Relaxed structures: Fm-3m TiN(100) on R3c LiNbO3(11-20)

9 cells of TiN(100) on 2 of LiNbO3(11-20), with [011] along [1-100]; the film is strained by +2.6% and −1.4% in the plane and +0.0% along its normal. The learned potential PET-MAD placed the film on the substrate, for up to three pairs of terminations. DFT then relaxed up to 6 Å on each side of the interface, with the rest of the substrate held and the rest of the film rigid, and the same atoms of each slab alone.

The interface (32 Li, 54 N, 32 Nb, 96 O and 54 Ti atoms), relaxed in r2SCAN+rVV10:
268
Lattice="-4.7779 7.4553 0 -6.1627 -7.4553 0 0 0 46.08" pbc="T T F"
O -6.888 -0.925 6.954
O -1.418 -0.925 6.954
O -8.473 2.185 7.08
O -3.003 2.185 7.08
O -5.581 -3.343 7.186
O -4.889 4.113 7.186
Li -8.106 -3.662 7.721
Li -8.11 0.301 7.696
Li -2.639 0.301 7.696
Li -7.414 3.794 7.721
Nb -5.508 -1.526 7.867
Nb -4.816 5.929 7.867
Nb -5.24 -5.134 7.994
O -10.21 0.363 8.025
O -4.74 0.363 8.025
Nb -4.548 2.321 7.994
O -8.927 -2.017 8.716
O -3.457 -2.017 8.716
O -7.115 -4.772 8.927
O -6.423 2.683 8.927
O -4.457 -4.657 9.619
O -6.179 -1.837 9.564
O -3.764 2.798 9.619
O -5.487 5.618 9.564
O -7.661 0.341 9.75
O -2.19 0.341 9.75
Nb -8.133 -1.637 10.353
Nb -2.662 -1.637 10.353
Nb -7.544 2.082 10.433
Nb -2.074 2.082 10.433
Li -5.904 -3.63 10.513
Li -5.211 3.826 10.513
Li -5.6 -0.095 10.587
Li -0.13 -0.095 10.587
O -7.93 -3.354 11.094
O -7.237 4.102 11.094
O -6.49 -5.724 11.363
O -9.518 -0.951 11.403
O -4.047 -0.951 11.403
O -5.798 1.732 11.363
O -6.732 -0.993 12.011
O -1.261 -0.993 12.011
O -8.508 1.812 12.087
O -3.038 1.812 12.087
O -5.181 -3.381 12.341
O -4.489 4.075 12.341
Nb -5.615 -5.351 13.004
Li -8.548 -3.725 13.004
Nb -5.268 -1.624 13.004
Li -8.202 0.002 13.004
Li -2.732 0.002 13.004
Nb -4.922 2.104 13.004
Li -7.856 3.73 13.004
Nb -4.576 5.832 13.004
O -10.306 0.347 13.668
O -4.835 0.347 13.668
O -8.842 -1.937 13.907
O -3.372 -1.937 13.907
O -7.073 -4.697 13.994
O -6.381 2.758 13.994
O -4.338 -4.697 14.57
O -3.646 2.758 14.57
O -6.107 -1.937 14.658
O -5.414 5.518 14.658
O -7.571 0.347 14.897
O -2.1 0.347 14.897
Li -5.813 -3.725 15.56
Nb -8.004 -1.624 15.56
Nb -2.533 -1.624 15.56
Li -10.937 0.002 15.56
Li -5.467 0.002 15.56
Nb -7.657 2.104 15.56
Nb -2.187 2.104 15.56
Li -5.12 3.73 15.56
O -7.917 -3.381 16.224
O -7.224 4.075 16.224
O -6.453 -5.665 16.463
O -5.761 1.791 16.463
O -9.462 -0.969 16.55
O -3.992 -0.969 16.55
O -6.727 -0.969 17.127
O -1.257 -0.969 17.127
O -8.496 1.791 17.214
O -3.025 1.791 17.214
O -5.181 -3.381 17.453
O -4.489 4.075 17.453
Nb -5.615 -5.351 18.117
Li -8.548 -3.725 18.117
Nb -5.268 -1.624 18.117
Li -8.202 0.002 18.117
Li -2.732 0.002 18.117
Nb -4.922 2.104 18.117
Li -7.856 3.73 18.117
Nb -4.576 5.832 18.117
O -10.306 0.347 18.78
O -4.835 0.347 18.78
O -8.842 -1.937 19.019
O -3.372 -1.937 19.019
O -7.073 -4.697 19.107
O -6.381 2.758 19.107
O -4.338 -4.697 19.683
O -3.646 2.758 19.683
O -6.107 -1.937 19.77
O -5.414 5.518 19.77
O -7.571 0.347 20.009
O -2.1 0.347 20.009
Li -5.813 -3.725 20.673
Nb -8.004 -1.624 20.673
Nb -2.533 -1.624 20.673
Li -10.937 0.002 20.673
Li -5.467 0.002 20.673
Nb -7.657 2.104 20.673
Nb -2.187 2.104 20.673
Li -5.12 3.73 20.673
O -7.917 -3.381 21.337
O -7.224 4.075 21.337
O -6.468 -5.693 21.515
O -9.452 -0.909 21.648
O -5.791 1.785 21.62
O -3.976 -1.026 21.73
O -1.184 -0.972 22.207
O -3.114 1.757 22.235
O -6.779 -1.004 22.29
O -8.448 1.877 22.382
O -4.588 4.058 22.641
O -5.137 -3.388 22.653
Li -2.709 0.055 22.954
Nb -5.646 -5.327 23.119
Li -7.786 3.683 23.147
Nb -4.401 5.837 23.186
Li -8.227 0.033 23.267
Nb -4.977 2.098 23.306
Nb -5.377 -1.618 23.369
Li -8.407 -3.731 23.579
O -4.891 0.28 23.944
O -10.084 0.453 23.902
O -6.823 -4.643 24.291
O -3.478 -2.193 24.258
O -8.887 -1.897 24.275
O -6.496 2.553 24.369
O -3.544 2.671 24.61
O -2.201 0.355 24.726
O -5.413 5.776 24.804
O -6.253 -1.861 25.019
Nb -2.404 -1.493 25.52
Li -10.781 0.149 25.613
Li -5.374 -0.03 25.975
Nb -2.784 1.673 26.047
Li -6.231 -4.379 26.145
Li -4.505 4.301 26.094
Nb -8.055 -1.662 26.207
O -7.407 0.29 26.256
O -4.135 -4.692 26.396
Nb -7.107 2.331 26.369
O -8.41 -3.724 26.516
O -6.59 4.386 26.537
O -9.897 -1.233 26.581
O -3.484 -0.308 26.613
O -0.918 1.371 26.608
O -4.904 1.938 26.582
N -7.95 -1.704 28.419
Ti -7.493 0.357 28.434
N -2.834 1.647 28.447
Ti -6.861 -6.258 28.514
Ti -4.363 -4.578 28.529
N -6.361 -4.152 28.522
Ti -8.458 -3.752 28.538
N -3.826 -2.511 28.546
Ti -10.082 -1.26 28.498
N -1.224 -0.859 28.525
Ti -4.865 2.021 28.539
N -6.996 2.448 28.463
N -4.405 4.119 28.537
Ti -5.842 -2.093 28.649
Ti -3.343 -0.487 28.621
N -5.422 -0.051 28.568
N -9.573 0.804 28.555
Ti -6.489 4.602 28.569
N -6.892 -6.243 30.608
N -4.307 -4.591 30.597
Ti -6.391 -4.19 30.646
N -8.478 -3.752 30.608
N -5.898 -2.099 30.616
Ti -8.003 -1.69 30.566
N -10.086 -1.266 30.621
Ti -1.206 -0.854 30.649
N -3.313 -0.441 30.64
N -7.496 0.38 30.6
Ti -9.562 0.808 30.645
Ti -2.818 1.657 30.644
N -4.899 2.044 30.613
Ti -6.987 2.439 30.577
Ti -4.419 4.108 30.64
N -6.492 4.528 30.619
Ti -3.784 -2.537 30.666
Ti -5.428 -0.007 30.659
Ti -6.894 -6.249 32.71
Ti -4.302 -4.584 32.702
Ti -8.479 -3.752 32.7
Ti -5.899 -2.093 32.711
N -7.985 -1.681 32.731
Ti -10.074 -1.271 32.717
Ti -3.312 -0.446 32.709
Ti -7.498 0.375 32.737
N -9.577 0.801 32.75
Ti -4.911 2.035 32.706
N -6.999 2.448 32.73
Ti -6.499 4.536 32.707
N -6.395 -4.173 32.753
N -3.811 -2.514 32.761
N -1.22 -0.855 32.76
N -5.405 -0.027 32.758
N -2.816 1.63 32.751
N -4.407 4.111 32.753
N -6.889 -6.242 34.822
N -4.304 -4.585 34.822
N -8.481 -3.757 34.822
N -5.896 -2.1 34.822
N -10.074 -1.272 34.822
N -3.311 -0.444 34.822
N -7.489 0.385 34.822
N -4.904 2.041 34.822
N -6.497 4.527 34.822
Ti -6.395 -4.171 34.851
Ti -3.81 -2.515 34.851
Ti -7.988 -1.686 34.851
Ti -1.225 -0.858 34.851
Ti -5.403 -0.029 34.851
Ti -9.581 0.799 34.851
Ti -2.818 1.627 34.851
Ti -6.995 2.456 34.851
Ti -4.41 4.112 34.851
Ti -6.891 -6.244 36.927
Ti -4.306 -4.587 36.927
N -6.393 -4.173 36.947
Ti -8.484 -3.759 36.927
N -3.808 -2.516 36.947
Ti -5.899 -2.102 36.927
N -7.986 -1.688 36.947
Ti -10.076 -1.274 36.927
N -1.223 -0.859 36.947
Ti -3.313 -0.446 36.927
N -5.401 -0.031 36.947
Ti -7.491 0.383 36.927
N -9.579 0.797 36.947
N -2.816 1.626 36.947
Ti -4.906 2.04 36.927
N -6.993 2.454 36.947
N -4.408 4.111 36.947
Ti -6.499 4.525 36.927
Ti -6.393 -4.174 38.921
Ti -3.808 -2.517 38.921
Ti -7.986 -1.689 38.921
Ti -1.223 -0.86 38.921
Ti -5.4 -0.032 38.921
Ti -9.578 0.796 38.921
Ti -2.815 1.625 38.921
Ti -6.993 2.453 38.921
Ti -4.408 4.11 38.921
N -6.887 -6.242 39.096
N -4.302 -4.585 39.096
N -8.48 -3.757 39.096
N -5.895 -2.1 39.096
N -10.073 -1.272 39.096
N -3.31 -0.443 39.096
N -7.488 0.385 39.096
N -4.902 2.042 39.096
N -6.495 4.527 39.096

The strained slab of Fm-3m TiN(100) alone (54 N and 54 Ti atoms), relaxed in r2SCAN+rVV10:
108
Lattice="-4.7779 7.4553 0 -6.1627 -7.4553 0 0 0 24" pbc="T T F"
N -6.299 -4.192 6.697
N -3.714 -2.535 6.697
N -7.891 -1.707 6.697
N -1.129 -0.879 6.697
N -5.306 -0.05 6.697
N -9.484 0.778 6.697
N -2.721 1.606 6.697
N -6.899 2.435 6.697
N -4.314 4.091 6.697
Ti -6.795 -6.263 6.864
Ti -4.21 -4.606 6.864
Ti -8.388 -3.778 6.864
Ti -5.803 -2.122 6.864
Ti -9.98 -1.293 6.864
Ti -3.218 -0.465 6.864
Ti -7.395 0.364 6.864
Ti -4.81 2.021 6.864
Ti -6.403 4.505 6.864
N -6.795 -6.263 8.835
N -4.21 -4.606 8.835
N -8.387 -3.778 8.835
N -5.802 -2.121 8.835
N -9.98 -1.293 8.835
N -3.218 -0.464 8.835
N -7.395 0.364 8.835
N -4.81 2.021 8.835
N -6.402 4.506 8.835
Ti -6.298 -4.192 8.877
Ti -3.713 -2.535 8.877
Ti -7.891 -1.707 8.877
Ti -1.129 -0.878 8.877
Ti -5.306 -0.05 8.877
Ti -9.484 0.778 8.877
Ti -2.721 1.606 8.877
Ti -6.899 2.435 8.877
Ti -4.314 4.092 8.877
Ti -6.795 -6.262 10.929
Ti -4.21 -4.606 10.929
Ti -8.387 -3.778 10.929
Ti -5.803 -2.121 10.929
Ti -9.98 -1.292 10.929
Ti -3.218 -0.464 10.929
Ti -7.395 0.365 10.929
Ti -4.81 2.021 10.929
Ti -6.402 4.506 10.929
N -6.299 -4.192 10.979
N -3.713 -2.535 10.979
N -7.891 -1.706 10.979
N -1.128 -0.878 10.979
N -5.306 -0.05 10.979
N -9.484 0.779 10.979
N -2.721 1.607 10.979
N -6.899 2.435 10.979
N -4.314 4.092 10.979
N -6.793 -6.262 13.042
N -4.208 -4.605 13.042
N -8.386 -3.777 13.042
N -5.801 -2.12 13.042
N -9.979 -1.292 13.042
N -3.216 -0.463 13.042
N -7.393 0.365 13.042
N -4.808 2.022 13.042
N -6.401 4.507 13.042
Ti -6.3 -4.191 13.07
Ti -3.715 -2.534 13.07
Ti -7.892 -1.706 13.07
Ti -1.129 -0.878 13.07
Ti -5.307 -0.049 13.07
Ti -9.485 0.779 13.07
Ti -2.722 1.608 13.07
Ti -6.9 2.436 13.07
Ti -4.315 4.093 13.07
Ti -6.795 -6.264 15.147
Ti -4.21 -4.607 15.147
Ti -8.388 -3.779 15.147
Ti -5.803 -2.122 15.147
Ti -9.981 -1.294 15.147
Ti -3.218 -0.465 15.147
Ti -7.396 0.363 15.147
Ti -4.811 2.02 15.147
Ti -6.403 4.505 15.147
N -6.298 -4.193 15.166
N -3.713 -2.536 15.166
N -7.89 -1.708 15.166
N -1.127 -0.879 15.166
N -5.305 -0.051 15.166
N -9.483 0.778 15.166
N -2.72 1.606 15.166
N -6.898 2.434 15.166
N -4.313 4.091 15.166
Ti -6.297 -4.194 17.141
Ti -3.712 -2.537 17.141
Ti -7.89 -1.709 17.141
Ti -1.127 -0.88 17.141
Ti -5.305 -0.052 17.141
Ti -9.483 0.777 17.141
Ti -2.72 1.605 17.141
Ti -6.898 2.433 17.141
Ti -4.312 4.09 17.141
N -6.792 -6.262 17.315
N -4.207 -4.605 17.315
N -8.384 -3.777 17.315
N -5.799 -2.12 17.315
N -9.977 -1.292 17.315
N -3.214 -0.463 17.315
N -7.392 0.365 17.315
N -4.807 2.022 17.315
N -6.399 4.507 17.315

The interface (32 Li, 54 N, 32 Nb, 96 O and 54 Ti atoms), relaxed in r2SCAN+rVV10:
268
Lattice="-4.7779 7.4553 0 -6.1627 -7.4553 0 0 0 46.08" pbc="T T F"
O -6.999 -5.288 6.564
O -6.306 2.167 6.564
O -6.818 -1.131 7.22
O -1.348 -1.131 7.22
O -4.98 -3.399 7.449
O -4.288 4.056 7.449
Nb -5.865 -5.178 7.858
Nb -5.172 2.277 7.858
Nb -5.367 -1.574 8.098
O -10.072 0.359 8.054
O -4.601 0.359 8.054
Nb -4.675 5.881 8.098
Li -8.159 -0.143 8.19
Li -2.688 -0.143 8.19
Li -3.173 -3.646 8.31
Li -2.48 3.81 8.31
O -8.807 -1.858 9.04
O -3.337 -1.858 9.04
O -7.074 -4.636 9.171
O -6.381 2.819 9.171
O -4.299 -4.791 9.627
O -3.607 2.665 9.627
O -6.063 -1.877 9.793
O -5.37 5.578 9.793
O -7.497 0.346 10.017
O -2.027 0.346 10.017
Li -5.8 -3.806 10.641
Li -5.108 3.649 10.641
Nb -8.019 -1.608 10.704
Nb -2.549 -1.608 10.704
Nb -7.687 2.105 10.691
Nb -2.216 2.105 10.691
Li -5.571 -0.018 10.852
Li -0.101 -0.018 10.852
O -7.939 -3.37 11.343
O -7.246 4.085 11.343
O -6.432 -5.655 11.601
O -5.74 1.8 11.601
O -9.468 -0.936 11.687
O -3.998 -0.936 11.687
O -6.721 -0.958 12.265
O -1.251 -0.958 12.265
O -8.493 1.79 12.351
O -3.023 1.79 12.351
O -5.181 -3.381 12.594
O -4.489 4.075 12.594
Nb -5.615 -5.351 13.258
Li -8.548 -3.725 13.258
Nb -5.268 -1.624 13.258
Li -8.202 0.002 13.258
Li -2.732 0.002 13.258
Nb -4.922 2.104 13.258
Li -7.856 3.73 13.258
Nb -4.576 5.832 13.258
O -10.306 0.347 13.922
O -4.835 0.347 13.922
O -7.073 -4.697 14.248
O -8.842 -1.937 14.161
O -3.372 -1.937 14.161
O -6.381 2.758 14.248
O -4.338 -4.697 14.824
O -3.646 2.758 14.824
O -6.107 -1.937 14.912
O -5.414 5.518 14.912
O -7.571 0.347 15.151
O -2.1 0.347 15.151
Li -5.813 -3.725 15.814
Nb -8.004 -1.624 15.814
Nb -2.533 -1.624 15.814
Li -10.937 0.002 15.814
Li -5.467 0.002 15.814
Nb -7.657 2.104 15.814
Nb -2.187 2.104 15.814
Li -5.12 3.73 15.814
O -7.917 -3.381 16.478
O -7.224 4.075 16.478
O -6.453 -5.665 16.717
O -5.761 1.791 16.717
O -9.462 -0.969 16.804
O -3.992 -0.969 16.804
O -6.727 -0.969 17.381
O -1.257 -0.969 17.381
O -8.496 1.791 17.468
O -3.025 1.791 17.468
O -5.181 -3.381 17.707
O -4.489 4.075 17.707
Nb -5.615 -5.351 18.37
Li -8.548 -3.725 18.37
Nb -5.268 -1.624 18.37
Li -8.202 0.002 18.37
Li -2.732 0.002 18.37
Nb -4.922 2.104 18.37
Li -7.856 3.73 18.37
Nb -4.576 5.832 18.37
O -10.306 0.347 19.034
O -4.835 0.347 19.034
O -8.842 -1.937 19.273
O -3.372 -1.937 19.273
O -7.073 -4.697 19.36
O -6.381 2.758 19.36
O -4.338 -4.697 19.937
O -3.646 2.758 19.937
O -6.107 -1.937 20.024
O -5.414 5.518 20.024
O -7.571 0.347 20.263
O -2.1 0.347 20.263
Li -5.813 -3.725 20.927
Nb -8.004 -1.624 20.927
Nb -2.533 -1.624 20.927
Li -10.937 0.002 20.927
Li -5.467 0.002 20.927
Nb -7.657 2.104 20.927
Nb -2.187 2.104 20.927
Li -5.12 3.73 20.927
O -7.917 -3.381 21.59
O -7.224 4.075 21.59
O -6.465 -5.614 21.854
O -9.462 -0.966 21.928
O -5.771 1.798 21.873
O -3.981 -1.025 21.978
O -1.246 -0.965 22.492
O -8.519 1.7 22.48
O -3.069 1.729 22.544
O -6.783 -1.029 22.611
O -4.495 4.079 22.881
O -5.079 -3.323 23.016
Li -2.836 -0.059 23.264
Li -8.295 0.008 23.433
Nb -5.571 -5.309 23.491
Nb -4.906 2.13 23.527
Li -7.806 3.778 23.518
Nb -4.508 5.871 23.452
Nb -5.383 -1.584 23.718
Li -8.419 -3.83 23.877
O -10.223 0.338 24.101
O -4.941 0.335 24.206
O -6.792 -4.665 24.646
O -8.905 -1.916 24.629
O -3.395 -1.8 24.609
O -6.26 2.829 24.656
O -8.674 2.403 24.794
O -3.539 2.601 24.952
O -5.51 5.712 25.073
O -6.28 -1.839 25.399
Li -5.982 -7.207 25.875
Li -5.06 3.872 25.931
Nb -2.369 -1.373 26.082
O -1.641 0.563 26.146
Li -6.057 -3.809 26.167
Li -5.578 0.059 26.302
Nb -7.6 2.384 26.269
Nb -8.281 -1.736 26.449
O -7.576 0.452 26.645
Nb -3.089 1.806 26.66
O -8.451 -3.673 26.823
O -6.865 4.318 26.849
O -9.992 -1.11 26.893
O -3.779 -0.29 26.867
O -5.099 2.016 26.912
O -4.468 -4.507 27.017
N -8.098 -1.657 28.761
N -1.404 -0.846 28.794
N -2.967 1.661 28.779
N -7.182 2.449 28.828
Ti -4.095 6.187 28.841
Ti -4.511 -4.555 28.924
N -6.547 -4.154 28.908
N -4.003 -2.482 28.942
Ti -3.54 -0.47 28.925
N -5.586 -0.028 28.925
Ti -7.653 0.404 28.911
N -9.762 0.823 28.928
Ti -5.105 2.072 28.869
Ti -2.429 3.762 28.9
N -4.568 4.138 28.885
Ti -6.678 4.547 28.922
Ti -6.013 -2.079 29.036
Ti -0.835 1.214 29.001
Ti -8.173 -1.67 30.944
Ti -3.007 1.662 30.913
N -4.469 -4.572 31.003
Ti -6.558 -4.16 31.027
Ti -3.953 -2.502 31.035
N -6.064 -2.08 30.992
Ti -1.388 -0.863 30.974
N -3.481 -0.426 30.985
Ti -5.576 0.015 31.021
N -7.654 0.4 30.963
Ti -9.724 0.807 31.02
N -0.896 1.223 30.969
N -5.085 2.066 30.975
Ti -7.161 2.467 30.988
N -2.481 3.717 30.975
Ti -4.572 4.127 30.994
N -6.657 4.538 30.971
N -4.092 6.198 30.958
Ti -4.47 -4.569 33.088
N -6.556 -4.158 33.122
N -3.969 -2.496 33.126
Ti -6.058 -2.087 33.078
N -8.151 -1.674 33.098
N -1.384 -0.841 33.103
Ti -3.47 -0.423 33.072
N -5.563 -0.011 33.117
Ti -7.663 0.397 33.063
N -9.742 0.814 33.116
Ti -0.892 1.224 33.058
N -2.978 1.645 33.091
Ti -5.061 2.061 33.074
N -7.152 2.469 33.111
Ti -2.48 3.718 33.069
N -4.567 4.129 33.105
Ti -6.664 4.543 33.063
Ti -4.077 6.195 33.072
N -4.466 -4.571 35.181
Ti -6.557 -4.156 35.21
Ti -3.972 -2.5 35.21
N -6.059 -2.086 35.181
Ti -8.15 -1.671 35.21
Ti -1.387 -0.843 35.21
N -3.473 -0.429 35.181
Ti -5.565 -0.015 35.21
N -7.651 0.4 35.181
Ti -9.743 0.814 35.21
N -0.888 1.228 35.181
Ti -2.98 1.642 35.21
N -5.066 2.056 35.181
Ti -7.158 2.471 35.21
N -2.481 3.713 35.181
Ti -4.572 4.127 35.21
N -6.659 4.541 35.181
N -4.074 6.198 35.181
Ti -4.468 -4.573 37.286
N -6.556 -4.158 37.306
N -3.97 -2.501 37.306
Ti -6.061 -2.087 37.286
N -8.148 -1.673 37.306
N -1.385 -0.845 37.306
Ti -3.476 -0.431 37.286
N -5.563 -0.016 37.306
Ti -7.653 0.398 37.286
N -9.741 0.812 37.306
Ti -0.89 1.226 37.286
N -2.978 1.641 37.306
Ti -5.068 2.054 37.286
N -7.156 2.469 37.306
Ti -2.483 3.711 37.286
N -4.571 4.126 37.306
Ti -6.661 4.539 37.286
Ti -4.076 6.196 37.286
Ti -6.555 -4.159 39.28
Ti -3.97 -2.502 39.28
Ti -8.148 -1.674 39.28
Ti -1.385 -0.846 39.28
Ti -5.563 -0.017 39.28
Ti -9.74 0.811 39.28
Ti -2.978 1.64 39.28
Ti -7.155 2.468 39.28
Ti -4.57 4.125 39.28
N -4.465 -4.57 39.455
N -6.057 -2.085 39.455
N -3.472 -0.429 39.455
N -7.65 0.4 39.455
N -0.887 1.228 39.455
N -5.065 2.057 39.455
N -2.48 3.713 39.455
N -6.657 4.542 39.455
N -4.072 6.199 39.455
